Relaxed crystal structures

TaNb4Si3 (I4/mcm), relaxed in r2SCAN:
{"group": "I4/mcm", "cell": {"a": 6.578, "c": 11.863}, "sites": [["Ta", "4c", 0, 0, 0], ["Nb", "16l", 0.1667, 0.6667, 0.1483], ["Si", "4a", 0, 0, 0.25], ["Si", "8h", 0.3714, 0.8714, 0]]}

TaNb5Si4 (P4/m), relaxed in r2SCAN:
{"group": "P4/m", "cell": {"a": 6.722, "c": 3.5}, "sites": [["Ta", "1a", 0, 0, 0], ["Nb", "1c", 0.5, 0.5, 0], ["Nb", "4k", 0.1707, 0.6731, 0.5], ["Si", "4j", 0.3732, 0.8722, 0]]}
